Relaxed structures from a DFT study of an O vacancy holding one H in amorphous In-Ga-Zn oxide (In:Ga:Zn = 3:1:1)

They can include metastable forms and reference structures, such as a clean host or a free molecule. Learned potentials proposed many of the starting structures, and made any amorphous part.

A periodic cell (Ga14HIn42O97Zn14, charge +1), relaxed in HSE06:
168
Lattice="13.011 0 0 0 13.011 0 0 0 13.011" pbc="T T T"
Zn 1.017 8.205 0.101
O 5.097 9.807 0.214
O 12.483 9.509 0.45
In 10.79 3.359 0.467
In 5.863 0.727 0.673
In 1.015 3.177 0.657
In 8.681 11.366 0.684
O 2.628 4.721 0.812
Zn 6.558 8.677 0.929
Ga 3.598 10.789 0.913
O 12.619 0.169 1.022
O 6.105 4.982 1.074
In 0.328 11.294 1.179
In 4.267 3.449 1.267
Zn 10.964 8.645 1.304
In 7.607 3.443 1.47
O 2.222 11.878 1.546
O 9.346 4.661 1.588
O 8.056 9.668 1.709
O 7.436 12.731 1.708
O 4.752 12.246 1.76
O 1.245 7.572 1.904
O 5.939 2.363 2.033
O 2.676 2.226 2.32
O 10.069 12.192 2.275
H 12.2 2.961 2.424
Zn 11.551 0.581 2.476
O 11.295 2.596 2.485
O 5.748 7.724 2.501
In 2.184 5.88 2.568
Ga 5.693 5.902 2.642
O 3.356 9.667 2.576
In 3.125 0.239 2.782
Zn 8.818 0.581 2.81
O 8.571 2.502 3.107
O 4.047 5.074 3.123
O 10.64 8.923 3.113
O 0.04 10.608 3.16
In 1.517 9.016 3.421
Ga 4.776 8.982 3.444
In 6.174 12.159 3.364
O 1.057 4.52 3.628
In 10.064 3.945 3.827
O 11.393 5.468 3.847
In 8.106 9.031 3.77
In 10.924 10.875 3.837
O 6.141 10.18 3.939
O 8.709 7.072 3.954
In 1.598 2.629 4.092
Zn 10.621 7.214 4.068
O 6.37 5.261 4.207
O 4.681 0.257 4.264
O 11.855 12.86 4.252
O 7.737 0.217 4.461
O 1.813 0.436 4.489
O 1.731 7.157 4.538
O 9.044 10.629 4.729
In 0.116 5.744 5.024
In 0.588 11.806 4.995
In 7.813 2.271 5.067
In 4.708 4.414 5.144
O 4.344 8.573 5.168
O 10.131 2.391 5.3
O 1.464 9.944 5.341
O 3.237 2.724 5.471
O 8.59 4.289 5.494
In 7.692 6.237 5.585
Ga 4.504 1.317 5.702
O 0.202 2.417 5.75
O 11.893 7.386 5.712
Ga 8.32 11.971 5.722
In 11.522 1.018 5.948
O 5.838 2.626 5.887
O 7.306 8.416 5.858
O 11.753 10.676 5.916
In 5.677 9.783 6.233
In 2.931 7.598 6.298
O 3.659 5.591 6.46
In 12.957 9.03 6.473
O 6.693 11.648 6.462
O 9.82 12.62 6.628
In 1.772 1.278 6.75
O 11.01 4.715 6.942
O 0.74 5.188 6.909
O 0.224 12.891 6.924
Ga 9.609 3.501 6.978
O 6.384 5.322 7.05
O 3.662 0.461 7.128
O 8.136 2.023 7.167
O 8.98 6.74 7.356
Ga 10.671 10.957 7.441
In 11.06 6.673 7.517
In 12.611 3.57 7.583
O 1.363 8.054 7.583
O 4.073 10.407 7.669
O 10.983 2.091 7.801
In 8.243 8.635 7.816
In 6.645 3.374 7.886
In 2.502 4.628 7.894
O 11.303 9.015 7.902
O 4.291 7.595 8.015
O 1.556 2.769 8.215
Ga 5.112 5.975 8.242
O 9.022 10.479 8.162
O 6.413 9.48 8.264
In 9.389 0.802 8.375
Zn 6.817 11.419 8.391
Ga 3.713 12.07 8.398
O 4.56 4.098 8.592
O 8.596 4.058 8.629
Zn 0.061 12.55 8.907
Ga 4.635 9.137 8.994
O 11.119 11.98 8.961
O 2.042 12.029 9.229
In 8.187 5.908 9.357
O 7.997 12.636 9.384
O 11.906 6.854 9.474
O 5.266 12.205 9.47
O 2.369 5.801 9.598
In 1.487 7.717 9.628
O 12.403 3.799 9.663
O 6.175 6.213 9.741
Ga 11.585 8.681 9.679
O 8.842 7.792 9.759
O 6.407 2.552 9.905
Zn 6.457 0.645 10.178
O 12.886 0.967 10.209
O 3.373 1.885 10.243
Zn 11.345 2.281 10.179
O 2.999 9.063 10.166
O 0.203 9.385 10.248
O 9.466 1.775 10.256
In 1.352 2.481 10.336
Ga 4.641 3.172 10.278
In 9.4 11.353 10.299
O 5.398 9.268 10.698
Zn 8.258 3.194 10.812
O 10.511 9.637 10.835
In 2.01 10.825 10.947
In 12.549 5.407 10.998
O 8.024 5.028 11.415
In 5.721 11.135 11.509
O 1.15 4.115 11.643
O 4.557 4.401 11.605
In 8.646 8.59 11.619
O 0.968 6.91 11.654
Zn 12.066 10.32 11.732
In 2.723 5.53 11.757
O 7.886 10.483 11.755
Zn 3.252 0.724 11.904
In 5.987 5.923 11.87
Ga 4.016 8.745 11.894
O 0.338 11.737 11.934
O 3.665 11.82 12.005
O 6.621 12.94 11.963
Zn 9.59 0.976 12.094
Ga 12.867 0.571 12.198
O 11.427 1.831 12.21
O 10.953 4.997 12.229
O 9.954 12.14 12.206
O 1.471 1.501 12.331
O 4.164 6.987 12.272
O 7.337 7.323 12.723
O 2.461 9.557 12.742
O 4.406 1.9 12.884
O 8.729 2.527 12.914
O 10.07 7.779 12.925
In 9.186 5.947 12.971

A periodic cell (Ga14HIn42O97Zn14, charge +1), relaxed in r2SCAN:
168
Lattice="13.011 0 0 0 13.011 0 0 0 13.011" pbc="T T T"
Zn 1.013 8.218 0.088
O 5.099 9.765 0.16
In 6.152 0.839 0.467
O 12.521 9.472 0.452
In 1.083 3.024 0.625
In 11.306 3.405 0.842
O 2.564 4.687 0.794
Ga 3.606 10.776 0.84
In 8.824 11.346 0.795
In 4.303 3.487 0.923
Zn 6.566 8.686 0.897
O 12.828 0.35 1.083
O 6.088 5.077 1.099
In 0.225 11.34 1.24
In 7.544 3.506 1.34
Zn 10.926 8.757 1.291
O 9.454 4.557 1.526
O 2.23 11.805 1.549
O 10.109 1.702 1.564
O 4.878 12.31 1.584
O 8.066 9.595 1.704
O 7.695 12.875 1.735
O 5.767 2.374 1.848
O 10.694 11.397 1.8
O 1.199 7.559 1.895
O 2.559 2.195 2.13
Zn 11.291 0.322 2.185
In 2.254 5.95 2.499
O 3.395 9.569 2.475
In 3.233 0.226 2.645
O 5.898 7.726 2.556
Ga 5.705 5.908 2.727
Zn 8.853 1.198 2.935
H 0.007 4.519 3.127
O 4.02 5.112 3.121
O 10.517 8.732 3.136
O 0.085 10.483 3.172
O 7.968 3.064 3.292
In 6.324 12.233 3.264
In 1.589 9.002 3.422
Ga 4.83 8.999 3.394
O 0.941 4.484 3.461
In 8.182 8.854 3.696
In 9.665 4.297 3.811
O 11.52 5.311 3.819
In 10.934 10.728 3.778
In 1.512 2.464 3.948
O 6.104 10.253 3.892
O 8.832 6.652 3.991
O 11.806 12.793 4.034
O 4.739 0.303 4.147
Zn 10.726 7.093 4.067
O 7.816 0.294 4.444
O 1.84 0.369 4.392
O 6.272 5.305 4.357
O 8.943 10.719 4.396
O 10.017 2.229 4.5
O 1.774 7.063 4.513
In 0.546 11.788 4.909
In 4.588 4.324 5.087
In 0.154 5.784 5.13
O 4.346 8.544 5.111
In 7.774 2.27 5.228
O 3.162 2.662 5.317
O 1.517 9.935 5.356
In 11.361 1.118 5.598
Ga 4.483 1.26 5.644
O 0.138 2.408 5.58
In 7.636 6.201 5.696
O 11.9 7.397 5.718
O 7.341 8.378 5.67
Ga 8.35 11.867 5.704
O 8.619 4.243 5.75
O 11.762 10.652 5.828
O 5.737 2.626 5.99
In 5.676 9.848 6.095
In 2.983 7.549 6.3
O 6.597 11.761 6.327
O 3.669 5.517 6.483
In 12.986 9.066 6.485
O 9.879 12.75 6.461
In 1.705 1.221 6.647
O 0.133 12.882 6.838
O 0.8 5.09 6.91
O 3.601 0.414 7.042
O 11.004 4.81 7.039
O 8.097 2.062 7.303
Ga 9.531 3.683 7.297
O 6.494 5.385 7.337
O 8.911 10.563 7.279
Ga 10.668 11.054 7.305
O 8.97 6.761 7.373
O 10.843 2.221 7.468
In 12.571 3.524 7.533
O 1.337 7.965 7.542
In 11.048 6.77 7.575
O 4.044 10.383 7.607
In 8.278 8.692 7.699
In 2.554 4.516 7.946
O 11.264 9.083 7.904
In 6.515 3.348 7.997
O 4.285 7.562 8.019
O 1.483 2.687 8.136
O 6.42 9.487 8.13
Zn 6.742 11.452 8.244
In 9.483 0.781 8.332
Ga 3.665 12.05 8.343
Ga 5.073 5.955 8.405
O 4.541 4.115 8.769
Zn 0.007 12.59 8.824
O 8.564 4.091 8.854
Ga 4.641 9.14 8.928
O 10.99 12.026 8.886
O 1.983 12.021 9.177
O 8.035 12.512 9.24
In 8.085 6.003 9.393
O 5.242 12.196 9.38
O 11.933 6.941 9.515
O 12.371 3.758 9.632
O 2.313 5.774 9.595
In 1.435 7.706 9.611
O 8.861 7.908 9.698
Ga 11.547 8.78 9.693
O 6.102 6.346 9.896
O 6.359 2.475 9.952
Zn 6.525 0.573 10.062
O 3.289 1.826 10.123
O 2.993 9.04 10.11
O 12.787 0.936 10.182
O 0.197 9.43 10.239
O 9.474 1.696 10.257
In 1.284 2.432 10.277
Zn 11.263 2.358 10.348
Ga 4.647 2.928 10.637
O 5.42 9.237 10.629
In 9.401 11.657 10.553
Zn 8.178 3.111 10.838
O 10.481 9.804 10.809
In 1.946 10.799 10.91
In 12.551 5.386 10.982
O 8.03 5.026 11.459
In 5.743 11.078 11.486
O 1.141 4.058 11.639
In 8.695 8.629 11.62
In 2.686 5.538 11.727
O 0.958 6.905 11.655
Zn 3.255 0.621 11.774
O 4.539 4.396 11.759
Ga 4.001 8.722 11.825
Zn 12.043 10.315 11.794
O 6.687 12.83 11.809
O 7.971 10.527 11.856
O 3.647 11.759 11.938
In 6.007 5.963 11.974
O 0.294 11.741 11.969
Ga 12.822 0.564 12.193
O 1.501 1.444 12.261
O 11.491 1.949 12.252
O 11.053 4.875 12.281
O 4.127 6.984 12.313
O 10.007 12.394 12.342
O 4.58 1.899 12.446
Zn 9.589 1.251 12.594
O 7.904 2.286 12.7
O 7.398 7.36 12.728
O 2.457 9.529 12.687
In 9.331 5.897 12.912
O 10.174 7.774 12.857

A periodic cell (Ga14HIn42O97Zn14, charge +1), relaxed in HSE06:
168
Lattice="13.011 0 0 0 13.011 0 0 0 13.011" pbc="T T T"
Zn 1.038 8.215 0.089
O 5.096 9.777 0.165
O 12.549 9.484 0.44
In 6.146 0.844 0.472
In 1.118 3.032 0.637
In 11.341 3.386 0.822
In 4.353 3.51 0.845
O 2.608 4.677 0.802
Ga 3.615 10.794 0.843
In 8.814 11.333 0.811
Zn 6.568 8.679 0.91
O 12.824 0.316 1.063
O 6.083 5.079 1.086
In 0.265 11.335 1.223
Zn 10.978 8.722 1.284
In 7.547 3.52 1.358
O 9.466 4.542 1.532
O 2.247 11.838 1.522
O 10.144 1.707 1.601
O 4.872 12.337 1.596
O 8.051 9.606 1.732
O 7.673 12.861 1.737
O 5.77 2.399 1.819
O 10.656 11.415 1.832
O 1.252 7.555 1.894
Zn 11.318 0.301 2.2
O 2.515 2.182 2.162
In 2.255 5.935 2.516
O 5.826 7.732 2.538
O 3.381 9.616 2.498
In 3.217 0.234 2.659
Ga 5.682 5.916 2.713
Zn 8.835 1.136 2.912
H 0.015 4.502 3.109
O 10.661 8.727 3.124
O 4.011 5.173 3.187
O 0.127 10.512 3.154
O 8.008 3.001 3.278
In 6.296 12.235 3.271
In 1.584 9.004 3.424
Ga 4.808 9.013 3.406
O 0.928 4.49 3.473
In 8.128 8.905 3.737
In 9.762 4.122 3.799
In 10.963 10.705 3.775
O 11.477 5.296 3.85
O 6.101 10.253 3.896
In 1.535 2.477 3.987
O 8.76 6.865 4.001
O 4.726 0.313 4.147
Zn 10.672 7.085 4.067
O 11.826 12.771 4.06
O 6.313 5.277 4.299
O 7.799 0.263 4.45
O 1.848 0.37 4.422
O 8.984 10.689 4.432
O 10.028 2.141 4.526
O 1.735 7.079 4.524
In 0.558 11.783 4.918
In 4.643 4.367 5.134
In 0.134 5.796 5.128
O 4.306 8.579 5.121
In 7.776 2.244 5.216
O 3.183 2.697 5.325
O 1.481 9.923 5.355
In 11.387 1.071 5.633
Ga 4.463 1.281 5.636
O 0.143 2.393 5.587
O 8.671 4.248 5.685
In 7.642 6.201 5.657
O 11.873 7.375 5.738
O 7.262 8.384 5.728
Ga 8.353 11.843 5.712
O 11.766 10.644 5.845
O 5.753 2.61 5.979
In 5.654 9.844 6.122
In 2.966 7.556 6.3
O 6.606 11.73 6.332
O 3.629 5.531 6.478
In 12.966 9.043 6.477
O 9.868 12.733 6.483
In 1.697 1.226 6.665
O 0.134 12.888 6.847
O 0.781 5.063 6.88
O 3.59 0.427 7.037
O 10.987 4.81 7.113
O 6.39 5.318 7.169
O 8.117 2.083 7.278
Ga 9.518 3.676 7.275
O 8.911 10.534 7.298
Ga 10.659 11.034 7.316
O 8.927 6.759 7.383
O 10.848 2.216 7.461
In 12.56 3.525 7.545
O 1.33 7.967 7.542
In 11.007 6.776 7.582
O 4.04 10.39 7.613
In 8.229 8.684 7.704
In 2.531 4.533 7.938
O 11.268 9.065 7.909
In 6.521 3.355 7.977
O 4.281 7.559 8.024
O 1.479 2.701 8.137
O 6.404 9.501 8.165
In 9.477 0.783 8.329
Ga 5.092 5.949 8.346
Zn 6.745 11.458 8.254
Ga 3.667 12.06 8.337
O 4.53 4.123 8.752
O 8.505 4.117 8.799
Zn 0.003 12.585 8.835
Ga 4.63 9.143 8.931
O 10.984 12.014 8.892
O 1.991 12.015 9.176
O 8.049 12.515 9.255
In 8.152 6.007 9.438
O 5.239 12.212 9.369
O 11.881 6.923 9.527
O 12.393 3.751 9.648
O 2.27 5.771 9.588
In 1.445 7.716 9.605
O 8.861 7.919 9.708
Ga 11.541 8.765 9.695
O 6.151 6.29 9.83
O 6.353 2.477 9.922
Zn 6.52 0.569 10.073
O 3.273 1.859 10.126
O 2.984 9.048 10.109
O 12.807 0.944 10.188
O 9.472 1.737 10.216
O 0.195 9.41 10.229
In 1.279 2.454 10.282
Zn 11.272 2.344 10.352
Ga 4.643 2.963 10.576
O 5.398 9.256 10.636
In 9.399 11.64 10.561
Zn 8.162 3.1 10.846
O 10.491 9.8 10.818
In 1.967 10.81 10.906
In 12.567 5.388 10.976
O 8.068 5.038 11.459
In 5.739 11.078 11.498
O 1.158 4.072 11.649
O 0.965 6.905 11.647
In 8.7 8.627 11.63
O 4.555 4.415 11.723
In 2.688 5.545 11.712
Zn 3.265 0.646 11.769
Ga 3.998 8.737 11.831
Zn 12.079 10.305 11.772
O 6.663 12.828 11.822
In 6.013 5.986 11.926
O 7.972 10.513 11.859
O 0.315 11.745 11.945
O 3.652 11.772 11.928
Ga 12.842 0.567 12.191
O 1.505 1.464 12.267
O 11.483 1.93 12.253
O 11.092 4.883 12.299
O 4.134 6.985 12.255
O 9.955 12.391 12.348
O 4.604 1.917 12.422
Zn 9.594 1.245 12.642
O 7.918 2.301 12.721
O 7.375 7.371 12.7
O 2.469 9.542 12.684
In 9.365 5.875 12.921
O 10.149 7.76 12.875

A periodic cell (Ga14HIn42O97Zn14, charge +1), relaxed in r2SCAN:
168
Lattice="13.011 0 0 0 13.011 0 0 0 13.011" pbc="T T T"
Zn 0.994 8.203 0.134
O 3.945 1.965 0.192
O 5.022 9.827 0.195
In 1.885 2.721 0.447
O 12.459 9.451 0.51
In 5.84 0.924 0.666
In 11.218 3.514 0.676
In 8.712 11.413 0.717
O 2.672 4.722 0.833
Zn 6.506 8.752 0.914
Ga 3.538 10.83 0.892
O 12.556 0.186 1.001
In 4.574 3.838 1.072
O 6.29 5.165 1.081
In 0.233 11.292 1.194
In 7.708 3.489 1.429
O 9.483 4.574 1.413
Zn 11.095 8.349 1.37
O 2.141 11.885 1.535
O 7.409 12.84 1.643
O 7.881 9.826 1.736
O 4.697 12.336 1.684
O 1.341 7.593 1.902
O 5.929 2.54 1.998
H 11.394 6.832 1.955
O 10.065 12.248 2.267
O 2.145 2.049 2.356
Zn 11.565 0.716 2.496
O 11.622 2.665 2.498
O 5.731 7.803 2.492
In 2.248 5.916 2.611
O 3.345 9.763 2.608
Ga 5.849 6.012 2.712
In 3.043 0.215 2.814
Zn 8.821 0.599 2.804
O 4.148 5.131 3.03
O 8.619 2.516 3.065
O 10.371 9.036 3.087
O 13.001 10.578 3.184
In 6.145 12.175 3.262
In 1.51 9.037 3.429
Zn 10.489 7.02 3.491
Ga 4.758 9.036 3.457
O 1.053 4.588 3.616
O 8.57 6.996 3.736
In 8.174 9.058 3.733
In 10.265 3.708 3.84
In 10.856 10.911 3.838
O 6.094 10.246 3.984
In 1.293 2.633 4.109
O 11.296 5.393 4.08
O 4.661 0.326 4.189
O 6.388 5.208 4.239
O 11.835 12.876 4.239
O 7.666 0.272 4.418
O 1.782 7.172 4.528
O 1.792 0.393 4.592
O 8.973 10.715 4.767
In 7.75 2.319 5.027
In 0.109 5.828 5.01
In 0.539 11.778 5.008
In 4.623 4.41 5.074
O 4.383 8.528 5.176
O 10.068 2.264 5.326
O 3.132 2.727 5.385
O 1.465 9.934 5.377
O 8.594 4.245 5.516
In 7.76 6.219 5.534
Ga 4.433 1.339 5.658
O 11.931 7.44 5.691
Ga 8.227 12.059 5.723
O 0.079 2.383 5.791
O 7.366 8.423 5.797
O 5.758 2.663 5.864
O 11.699 10.722 5.945
In 11.452 0.913 6.025
In 5.699 9.818 6.189
In 2.91 7.657 6.312
O 3.641 5.611 6.436
In 12.908 9.072 6.506
O 6.625 11.718 6.508
In 1.738 1.232 6.721
O 9.737 12.635 6.674
O 0.702 5.171 6.896
Ga 9.573 3.479 6.998
O 10.972 4.685 7.026
O 6.394 5.36 7.039
O 0.167 12.869 6.97
O 3.652 0.461 7.117
O 8.049 1.988 7.147
O 8.983 6.721 7.323
In 11.077 6.679 7.432
Ga 10.57 10.966 7.455
In 12.581 3.544 7.591
O 1.319 8.052 7.596
O 3.992 10.351 7.623
O 10.922 2.097 7.845
In 6.619 3.402 7.834
In 8.253 8.633 7.773
In 2.464 4.639 7.869
O 11.191 9.026 7.901
O 4.162 7.547 8.117
O 1.551 2.726 8.201
Ga 5.128 6.009 8.206
O 6.366 9.427 8.218
O 8.916 10.517 8.203
Ga 3.653 12.023 8.342
In 9.301 0.85 8.424
Zn 6.845 11.371 8.412
O 8.564 4.022 8.621
O 4.479 4.192 8.628
Zn 12.984 12.541 8.93
Ga 4.595 9.14 8.982
O 11.051 12.001 8.963
O 1.981 12.07 9.221
In 8.249 5.902 9.321
O 5.202 12.144 9.411
O 7.904 12.685 9.437
O 11.88 6.838 9.458
In 1.426 7.719 9.632
O 12.47 3.732 9.706
O 2.091 5.672 9.669
O 6.208 6.19 9.715
O 8.873 7.816 9.727
Ga 11.446 8.649 9.68
O 6.338 2.59 9.842
Zn 6.292 0.671 10.049
O 12.691 0.952 10.233
Zn 11.236 2.357 10.232
O 2.942 9.079 10.164
O 9.404 1.829 10.318
O 3.39 1.95 10.315
In 1.281 2.388 10.29
Ga 4.627 3.266 10.265
O 0.105 9.332 10.252
In 9.392 11.482 10.355
O 5.375 9.245 10.685
O 10.431 9.707 10.82
Zn 8.062 3.167 10.879
In 12.681 5.396 10.926
In 1.891 10.82 10.939
O 8.109 5.076 11.405
In 5.66 11.142 11.496
In 8.556 8.684 11.569
O 4.651 4.373 11.744
O 0.988 6.897 11.71
Zn 3.388 0.635 11.781
O 1.202 3.933 11.791
In 2.692 5.527 11.787
In 6.046 6.038 11.823
Zn 11.999 10.17 11.794
O 7.826 10.623 11.756
O 6.12 0.099 11.863
Ga 3.955 8.762 11.883
O 0.184 11.671 11.921
O 3.564 11.764 11.969
Ga 12.688 0.505 12.168
O 1.435 1.207 12.153
Zn 9.457 1.153 12.224
O 4.144 6.982 12.216
O 9.925 12.314 12.239
O 11.346 1.956 12.322
O 11.218 5.041 12.327
O 7.98 2.296 12.745
O 7.285 7.452 12.694
O 2.399 9.551 12.745
O 10.029 7.882 12.812
In 9.363 5.98 12.883

A periodic cell (Ga14HIn42O97Zn14, charge +1), relaxed in HSE06:
168
Lattice="13.011 0 0 0 13.011 0 0 0 13.011" pbc="T T T"
Zn 0.997 8.175 0.122
O 5.007 9.832 0.196
O 3.864 1.929 0.26
In 1.819 2.743 0.487
In 10.78 3.357 0.498
O 12.465 9.435 0.478
In 5.652 0.795 0.731
In 8.646 11.428 0.735
O 2.671 4.698 0.838
Zn 6.482 8.753 0.946
Ga 3.51 10.774 0.921
O 12.505 0.092 0.952
In 4.581 3.839 0.975
O 6.256 5.185 1.117
In 0.231 11.248 1.186
In 7.729 3.555 1.435
Zn 11.053 8.396 1.353
O 9.409 4.771 1.536
O 2.123 11.854 1.535
O 7.328 12.839 1.676
O 5.987 2.539 1.775
O 7.845 9.843 1.764
O 4.637 12.266 1.773
H 11.398 6.852 1.93
O 1.342 7.568 1.901
O 11.39 2.616 2.322
O 9.989 12.282 2.272
Zn 11.534 0.694 2.433
O 1.983 1.963 2.366
O 5.679 7.801 2.513
In 2.23 5.888 2.608
O 3.314 9.725 2.621
Ga 5.803 6.016 2.744
In 2.974 0.18 2.847
Zn 8.743 0.65 2.796
O 4.122 5.101 3.044
O 8.534 2.572 3.11
O 10.342 9.062 3.067
O 12.989 10.551 3.171
In 6.125 12.187 3.338
Zn 10.419 6.929 3.367
In 1.488 9.003 3.435
Ga 4.736 9.041 3.487
O 1.022 4.575 3.607
In 8.188 9.067 3.741
In 10.276 3.694 3.758
O 8.542 7.016 3.762
In 10.833 10.924 3.812
O 6.054 10.262 4.013
O 11.254 5.38 4.14
O 4.656 0.423 4.154
In 1.352 2.656 4.157
O 11.835 12.871 4.208
O 6.33 5.279 4.312
O 7.652 0.299 4.457
O 1.787 7.141 4.53
O 1.812 0.339 4.643
O 8.966 10.727 4.758
In 0.089 5.816 5.01
In 0.508 11.751 4.994
In 7.786 2.339 5.088
In 4.597 4.395 5.059
O 4.353 8.557 5.204
O 10.093 2.317 5.31
O 3.162 2.75 5.364
O 1.437 9.917 5.36
O 8.553 4.257 5.619
In 7.768 6.236 5.562
Ga 4.449 1.363 5.675
Ga 8.235 12.059 5.726
O 0.113 2.349 5.791
O 11.976 7.404 5.764
O 7.355 8.439 5.804
O 5.774 2.686 5.905
O 11.697 10.698 5.918
In 11.454 0.931 5.977
In 5.694 9.816 6.207
In 2.913 7.619 6.314
O 3.726 5.596 6.493
In 12.921 9.058 6.512
O 6.63 11.721 6.5
O 9.761 12.647 6.642
In 1.726 1.169 6.741
O 0.785 5.093 6.833
O 0.145 12.841 6.946
Ga 9.601 3.501 7.029
O 3.663 0.48 7.117
O 11.006 4.688 7.09
O 8.096 2.017 7.197
O 6.529 5.436 7.221
O 9.006 6.771 7.319
Ga 10.602 10.967 7.438
In 11.069 6.678 7.465
In 12.621 3.536 7.577
O 1.337 8.035 7.598
O 4.031 10.398 7.649
O 10.955 2.091 7.821
In 8.248 8.669 7.757
In 6.656 3.418 7.865
In 2.502 4.593 7.874
O 11.241 9.057 7.911
O 4.191 7.587 8.076
O 1.584 2.698 8.187
Ga 5.09 6.013 8.216
O 6.377 9.46 8.225
O 8.943 10.53 8.162
In 9.352 0.808 8.401
Zn 6.819 11.405 8.409
Ga 3.692 12.057 8.369
O 4.529 4.153 8.62
O 8.602 4.057 8.71
Zn 13.006 12.513 8.903
Ga 4.601 9.152 8.981
O 11.039 12.012 8.954
In 8.103 5.957 9.247
O 2.018 12.051 9.217
O 5.229 12.205 9.45
O 7.941 12.673 9.43
O 11.88 6.835 9.47
O 2.228 5.691 9.64
In 1.448 7.685 9.627
O 12.527 3.747 9.687
O 8.75 7.837 9.708
Ga 11.508 8.654 9.673
O 6.1 6.231 9.769
O 6.4 2.61 9.888
Zn 6.384 0.692 10.114
O 12.808 0.936 10.164
Zn 11.33 2.293 10.157
O 2.944 9.053 10.164
O 9.466 1.796 10.268
O 3.409 1.985 10.344
In 1.311 2.422 10.292
Ga 4.679 3.265 10.271
O 0.148 9.313 10.258
In 9.377 11.414 10.323
O 5.353 9.29 10.686
Zn 8.31 3.296 10.75
O 10.443 9.671 10.79
In 1.922 10.8 10.924
In 12.596 5.367 10.982
O 8.049 5.131 11.403
In 5.657 11.171 11.506
In 8.519 8.675 11.554
O 0.956 6.851 11.683
O 7.8 10.604 11.746
Zn 3.321 0.645 11.783
O 1.203 3.95 11.791
O 4.654 4.361 11.765
In 2.677 5.517 11.77
In 6.023 6.057 11.844
Zn 11.999 10.184 11.773
O 6.241 0.11 11.942
Ga 3.963 8.758 11.879
O 0.224 11.653 11.876
O 3.585 11.781 11.968
Ga 12.754 0.475 12.139
Zn 9.606 1.043 12.11
O 1.441 1.243 12.166
O 11.479 1.894 12.199
O 4.113 6.976 12.223
O 9.893 12.204 12.228
O 11.056 4.973 12.254
O 7.252 7.472 12.705
O 2.403 9.54 12.736
O 9.981 7.906 12.808
O 8.76 2.608 12.868
In 9.303 6.019 12.885
